Relaxed structures from a DFT study of a C dangling bond (backed by three Si, a C adatom over a second-layer C) near the interface of nitrided SiO2 on the polar faces of 4H-SiC

They can include metastable forms and reference structures, such as a clean host or a free molecule. Learned potentials proposed many of the starting structures, and made any amorphous part.

A reaction's end (C83H4N13O62Si122, net moment 1 μB), relaxed in HSE06:
284
Lattice="11.0972 0 0 -0.4268 11.089 0 -0.4669 -0.38 26.8402" pbc="T T T"
C 7.988 0.7 0.559
C 2.031 2.06 0.728
C 3.287 7.291 0.704
C 0.204 7.943 0.692
C 10.129 2.938 0.818
C 6.335 6.517 0.764
N 5.006 1.376 0.947
C 1.214 5.058 0.883
N 8.373 8.786 0.909
N 5.405 9.565 0.891
N 10.544 10.969 0.918
N 7.095 3.607 0.993
N 4.193 4.284 0.995
N 9.247 5.823 1.029
N 2.45 10.248 0.962
Si 9.73 1.132 1.326
Si 5.025 7.854 1.304
Si 1.991 8.549 1.347
Si 10.045 9.286 1.313
Si 7.103 10.006 1.274
Si 1.577 0.323 1.376
Si 6.682 1.901 1.369
Si 3.76 2.588 1.383
Si 0.765 3.331 1.442
Si 2.945 5.516 1.442
Si 8.045 7.076 1.42
Si 4.139 10.757 1.384
Si 8.775 4.135 1.451
Si 5.842 4.777 1.454
Si -0.162 6.248 1.484
C 9.683 1.132 3.227
C 4.992 7.773 3.214
C 1.991 8.496 3.242
C 10.125 9.238 3.223
C 7.128 10.029 3.2
C 1.577 0.378 3.263
C 6.71 1.855 3.257
C 3.712 2.591 3.274
C 0.746 3.333 3.306
C 8.83 4.087 3.315
C 5.855 4.828 3.317
C 2.881 5.564 3.308
C -0.121 6.287 3.332
C 7.976 7.056 3.292
C 4.141 10.733 3.267
Si 6.276 0.14 3.891
Si 3.286 0.869 3.904
Si 0.299 1.604 3.895
Si 8.406 2.352 3.901
Si 5.426 3.089 3.909
Si 2.453 3.829 3.924
Si 10.547 4.56 3.933
Si 7.556 5.328 3.933
Si 4.582 6.063 3.917
Si 1.589 6.786 3.919
Si 9.688 7.538 3.916
Si 6.697 8.298 3.872
Si 3.708 9.005 3.876
Si 0.721 9.738 3.883
Si 8.837 10.486 3.856
C 6.274 0.137 5.789
C 3.289 0.873 5.795
C 0.299 1.607 5.785
C 8.411 2.35 5.791
C 5.431 3.093 5.795
C 2.447 3.834 5.804
C 10.548 4.568 5.809
C 7.556 5.325 5.811
C 4.579 6.063 5.801
C 1.586 6.791 5.806
C 9.686 7.537 5.799
C 6.693 8.283 5.777
C 3.709 9.003 5.78
C 0.725 9.735 5.779
C 8.835 10.479 5.76
Si 1.58 0.369 6.401
Si 9.688 1.109 6.396
Si 6.706 1.859 6.42
Si 3.727 2.6 6.414
Si 0.735 3.334 6.412
Si 8.832 4.084 6.409
Si 5.851 4.824 6.425
Si 2.875 5.563 6.418
Si -0.13 6.304 6.413
Si 7.977 7.05 6.422
Si 4.993 7.784 6.421
Si 2.006 8.513 6.426
Si 10.116 9.258 6.414
Si 7.127 9.998 6.409
Si 4.139 10.729 6.416
C 1.583 0.365 8.279
C 9.688 1.104 8.274
C 6.705 1.863 8.307
C 3.732 2.604 8.291
C 0.735 3.337 8.292
C 8.825 4.09 8.28
C 5.846 4.822 8.312
C 2.877 5.563 8.295
C -0.135 6.31 8.288
C 7.979 7.046 8.313
C 4.991 7.778 8.311
C 2.004 8.512 8.322
C 10.117 9.261 8.306
C 7.125 9.995 8.302
C 4.138 10.727 8.311
Si -0.118 -0.104 8.933
Si 7.985 0.63 8.932
Si 4.995 1.367 8.938
Si 2.034 2.079 8.885
Si 10.091 2.838 8.863
Si 7.129 3.594 8.935
Si 4.143 4.328 8.948
Si 1.162 5.098 8.888
Si 9.266 5.806 8.931
Si 6.27 6.548 8.943
Si 8.411 8.774 8.938
Si 5.418 9.496 8.945
Si 3.286 7.28 8.956
Si 0.29 8.023 8.95
Si 2.428 10.236 8.953
C 2.044 2.069 10.744
C 10.083 2.837 10.711
C 1.164 5.111 10.747
C -0.111 -0.095 10.836
C 7.986 0.635 10.827
C 4.99 1.368 10.831
C 7.136 3.6 10.827
C 9.27 5.803 10.831
C 6.273 6.547 10.837
C 8.412 8.782 10.829
C 5.411 9.486 10.844
C 4.145 4.331 10.854
C 3.277 7.272 10.86
C 0.277 8.02 10.857
C 2.421 10.231 10.862
Si 0.73 3.337 11.137
Si 9.707 1.146 11.432
Si 6.698 1.875 11.436
Si 8.864 4.066 11.434
Si 7.989 7.05 11.431
Si 7.117 10.002 11.449
Si 1.588 0.397 11.499
Si 3.702 2.602 11.458
Si 5.863 4.824 11.476
Si 2.842 5.542 11.488
Si -0.123 6.278 11.486
Si 4.983 7.753 11.49
Si 1.982 8.497 11.483
Si 10.116 9.283 11.471
Si 4.137 10.728 11.457
C 0.732 3.331 12.861
C 9.725 1.174 13.329
C 6.681 1.888 13.304
C 7.997 7.062 13.294
C 7.106 10.013 13.334
C 4.133 10.715 13.346
C 3.685 2.616 13.365
C 8.902 4.052 13.351
C 5.904 4.834 13.389
C 2.822 5.504 13.424
C -0.13 6.254 13.438
C 4.965 7.723 13.411
C 1.964 8.487 13.367
C 10.109 9.316 13.379
C 1.589 0.42 13.485
Si 6.251 0.165 13.938
Si 0.356 1.843 13.884
Si 8.404 2.36 13.918
Si 2.208 3.738 13.877
Si -0.375 4.384 13.89
Si 7.664 5.335 13.916
Si 9.675 7.587 13.949
Si 3.68 8.985 13.923
Si 8.799 10.558 13.938
Si 3.332 0.892 13.998
Si 5.419 3.13 13.984
Si 6.697 8.267 13.962
Si 4.55 5.963 14.051
Si 1.564 6.736 14.078
Si 0.714 9.747 14.061
C 0.733 3.301 15.174
H 6.712 8.263 15.442
O 7.961 5.46 15.528
O 3.481 8.947 15.544
O 3.638 0.975 15.621
O 8.385 2.192 15.557
O 8.545 10.743 15.571
N 6.295 0.417 15.679
N 5.372 3.108 15.745
O 4.548 5.675 15.69
N 9.503 7.784 15.661
N 0.731 9.434 15.806
N 1.632 6.804 15.857
Si 7.916 0.758 16.182
Si 5.053 1.471 16.283
H 0.718 3.273 16.261
Si 2.125 8.447 16.281
Si 8.993 6.326 16.42
Si 5.014 4.497 16.729
O 10.367 5.456 16.681
Si -0.621 8.781 16.689
Si 0.612 6.267 17.171
O 6.127 5.179 17.702
O 8.232 6.766 17.745
O 0.029 7.691 17.713
O 7.905 0.866 17.761
O 3.929 3.933 17.837
O 2.576 8.452 17.809
O 9.774 9.696 17.823
O 4.902 1.52 17.898
H 10.005 3.096 18.222
Si 6.887 6.345 18.518
O 1.153 5.665 18.6
Si 3.999 2.587 18.75
O 5.978 7.673 18.694
O 0.296 0.646 18.816
O 2.517 1.989 18.959
Si 10.019 10.475 19.212
Si 7.625 0.382 19.265
O 6.036 10.335 19.317
Si 2.47 8.859 19.351
O 2.086 10.427 19.398
Si 1.728 0.743 19.57
Si 5.542 8.835 19.735
O 9.008 -0.24 19.771
O 7.448 5.799 19.923
Si 0.682 6.38 20.021
O 3.952 8.764 19.969
O 7.415 1.726 20.132
O 10.144 6.207 20.121
O 1.431 7.839 20.078
O 4.62 2.786 20.219
O -0.377 9.827 20.561
Si 8.808 5.51 20.75
O 8.925 3.883 20.868
O 6.214 8.457 21.146
O 1.408 0.883 21.164
Si 7.914 2.701 21.335
O 1.191 5.672 21.392
Si 5.125 2.609 21.739
Si 0.207 10.694 21.827
O 6.543 3.38 21.887
O 5.441 1.074 22.17
O 8.566 6.122 22.216
O 7.616 10.41 22.158
O 8.634 1.83 22.497
Si 6.613 9.204 22.503
O 10.525 0.063 22.773
O 3.99 3.118 22.752
O 1.261 9.935 22.796
Si 8.968 0.327 23.002
Si 1.292 5.779 22.996
O 5.333 9.817 23.262
O 7.341 8.15 23.44
Si 5.29 0.239 23.546
O 1.841 4.368 23.523
Si 7.733 6.6 23.491
O 2.334 6.918 23.459
O 6.401 5.701 23.685
O -0.093 6.107 23.75
O 3.731 0.216 23.881
Si 3.187 3.663 24.031
Si 2.035 10.366 24.159
O 8.617 0.012 24.568
O 4.58 7.317 24.681
O 6.144 0.867 24.791
O 4.196 4.684 24.774
Si 5.29 5.866 24.834
O 8.643 6.533 24.804
Si 2.987 7.527 24.795
O 2.556 9.058 24.924
O 1.515 0.143 25.13
O 2.645 2.546 25.069
Si 10.127 6.046 25.108
O -0.048 2.169 25.23
O 8.279 2.359 25.366
Si 7.605 0.862 25.522
O 9.976 4.47 25.488
Si 1.43 1.661 25.691
Si 9.737 2.911 25.842
O 2.544 6.721 26.14
O -0.298 7.137 26.14
O 6.1 5.877 26.224
H 0.786 4.684 26.634
